Relaxed surfaces of ReBe2 (P63/mmc)

Miller indices refer to the conventional cell with roughly a = 4.3 Å, c = 7.1 Å. A slab's termination, or an adsorbate's site, needn't be the most stable one. Unless it was free, the lattice is the bulk crystal's, which may come from another functional.

A (0001) slab (16 Be and 8 Re atoms), relaxed in r2SCAN with the first 8 atoms held:
24
Lattice="4.3554 0 0 -2.1777 3.7719 0 0 0 27.4073" pbc="T T F"
Re 2.178 1.257 12.152
Be 0 0 12.594
Re 0 2.515 13.036
Be 1.104 0.638 14.372
Be 3.251 0.638 14.372
Be 2.178 2.497 14.372
Re 0 2.515 15.708
Be 0 0 16.15
Be 1.082 0.625 7.426
Be 3.273 0.625 7.426
Be 2.178 2.522 7.426
Re 0 2.515 8.508
Be 0 0 9.093
Re 2.178 1.257 9.54
Be 0 1.282 10.812
Be -1.067 3.131 10.812
Be 1.067 3.131 10.812
Re 2.178 1.257 16.599
Be 0 1.288 17.914
Be -1.063 3.128 17.914
Be 1.063 3.128 17.914
Re 2.178 1.257 19.32
Be 0 0 19.88
Re 0 2.515 19.941

A (10-10) slab (24 Be and 12 Re atoms), relaxed in r2SCAN with the first 16 atoms held:
36
Lattice="4.3554 0 0 0 7.1117 0 0 0 25.198" pbc="T T F"
Be 1.073 1.778 10.394
Be 3.282 1.778 10.394
Be 2.178 0 11.032
Be 2.178 3.556 11.032
Be 1.073 5.334 11.669
Be 3.282 5.334 11.669
Re 0 0.442 12.289
Be 2.178 1.778 12.307
Re 0 3.114 12.289
Re 2.178 3.998 13.546
Be 0 5.334 13.529
Re 2.178 6.67 13.546
Be 1.104 1.778 14.166
Be 3.251 1.778 14.166
Be 0 0 14.804
Be 0 3.556 14.804
Be 0 0.003 7.39
Be 0 3.553 7.39
Be 1.101 5.334 7.868
Be 3.255 5.334 7.868
Be 0 1.778 8.49
Re 2.178 0.452 8.579
Re 2.178 3.104 8.579
Be 2.178 5.334 9.707
Re 0 3.997 9.807
Re 0 6.67 9.807
Be 1.099 5.334 15.435
Be 3.256 5.334 15.435
Be 0 1.778 16.046
Re 2.178 0.43 16.132
Re 2.178 3.126 16.132
Re 0 3.997 17.18
Re 0 6.671 17.18
Be 2.178 5.334 17.385
Be 1.039 1.778 17.85
Be 3.316 1.778 17.85

A (11-20) slab (40 Be and 20 Re atoms), relaxed in r2SCAN:
60
Lattice="7.1117 0 0 0 7.5437 0 0 0 25.3775" pbc="T T F"
Be 1.778 3.252 7.343
Be 5.334 4.291 7.343
Be 0 0 8.301
Be 3.556 0 8.301
Be 1.778 1.31 8.286
Be 5.334 6.234 8.286
Re 4.005 2.572 8.43
Re 6.662 2.572 8.43
Re 0.449 4.972 8.43
Re 3.107 4.972 8.43
Be 5.334 0.618 9.389
Be 1.778 3.105 9.436
Be 5.334 4.439 9.436
Be 1.778 6.926 9.389
Re 0.43 1.251 10.49
Re 3.126 1.251 10.49
Be 5.334 2.493 10.512
Be 0 3.772 10.519
Be 3.556 3.772 10.519
Be 1.778 5.051 10.512
Re 3.986 6.293 10.49
Re 6.682 6.293 10.49
Be 5.334 0.636 11.576
Be 1.778 3.13 11.633
Be 5.334 4.414 11.633
Be 1.778 6.908 11.576
Be 0 0 12.689
Be 3.556 0 12.689
Be 1.778 1.277 12.689
Re 3.988 2.509 12.689
Re 6.679 2.509 12.689
Re 0.432 5.035 12.689
Re 3.124 5.035 12.689
Be 5.334 6.267 12.689
Be 1.778 3.13 13.744
Be 5.334 4.414 13.744
Be 5.334 0.636 13.801
Be 1.778 6.908 13.801
Re 0.43 1.251 14.887
Re 3.126 1.251 14.887
Be 5.334 2.493 14.865
Be 0 3.772 14.858
Be 3.556 3.772 14.858
Be 1.778 5.051 14.865
Re 3.986 6.293 14.887
Re 6.682 6.293 14.887
Be 1.778 3.105 15.942
Be 5.334 4.439 15.942
Be 5.334 0.618 15.988
Be 1.778 6.926 15.988
Re 4.005 2.572 16.947
Re 6.662 2.572 16.947
Re 0.449 4.972 16.947
Re 3.107 4.972 16.947
Be 0 0 17.076
Be 3.556 0 17.076
Be 1.778 1.31 17.092
Be 5.334 6.234 17.092
Be 1.778 3.252 18.035
Be 5.334 4.291 18.035

A (20-21) slab (48 Be and 24 Re atoms), relaxed in r2SCAN with the first 26 atoms held:
72
Lattice="4.3554 0 0 2.1777 14.715 0 0 0 25.0404" pbc="T T F"
Be 2.178 2.47 10.489
Re 2.178 13.853 10.906
Be 3.282 7.789 11.24
Be 5.429 7.789 11.24
Re 4.355 10.094 11.21
Be 2.178 0.425 11.266
Be 2.178 5.907 11.4
Be 2.178 11.39 11.535
Re 4.355 1.721 11.591
Be 1.073 4.025 11.561
Be 3.282 4.025 11.561
Re 4.355 12.676 11.895
Be 2.178 9.344 12.312
Re 4.355 6.012 12.729
Re 2.178 2.253 13.033
Be 2.178 7.299 13.089
Be 3.282 14.663 13.063
Be 5.429 14.663 13.063
Be 2.178 12.781 13.223
Be 4.355 3.549 13.358
Re 4.355 8.595 13.414
Be 3.282 10.899 13.384
Be 5.429 10.899 13.384
Re 2.178 4.836 13.718
Be 4.355 1.503 14.135
Re 4.355 12.886 14.552
Re 2.178 0.143 7.468
Be 4.355 1.398 7.528
Be 3.207 8.754 7.625
Be 5.503 8.754 7.625
Re 2.178 11.05 7.767
Be 4.356 12.389 7.752
Be 4.355 6.902 7.886
Be 1.128 4.961 7.977
Be 3.228 4.961 7.978
Re 2.178 2.654 8.119
Re 2.178 13.681 8.203
Be 4.355 10.366 8.586
Re 2.178 6.966 9.002
Re 4.356 3.228 9.317
Be 1.08 0.91 9.438
Be 3.276 0.91 9.438
Be 4.355 8.279 9.441
Be 4.355 13.769 9.589
Be 2.178 4.558 9.726
Re 2.178 9.623 9.754
Be 3.259 11.9 9.753
Be 5.452 11.9 9.753
Re 4.356 5.79 10.077
Be 1.095 6.793 14.873
Be 3.26 6.793 14.873
Re 2.177 9.077 14.872
Be 4.355 4.924 15.033
Be 2.178 14.164 14.959
Re 2.178 0.753 15.195
Be 1.101 3.068 15.194
Be 3.255 3.068 15.194
Be 4.355 10.426 15.202
Re 2.178 11.737 15.585
Be 4.355 8.335 16.042
Re 2.178 5.01 16.424
Re 4.355 1.327 16.613
Be 3.257 13.7 16.726
Be 5.454 13.7 16.726
Be 4.355 11.83 16.783
Be 4.355 6.308 16.86
Re 2.178 7.65 16.862
Be 3.207 9.952 16.999
Be 5.503 9.952 17
Be 2.178 2.616 17.117
Re 4.355 3.837 17.164
Be 2.178 0.576 17.634
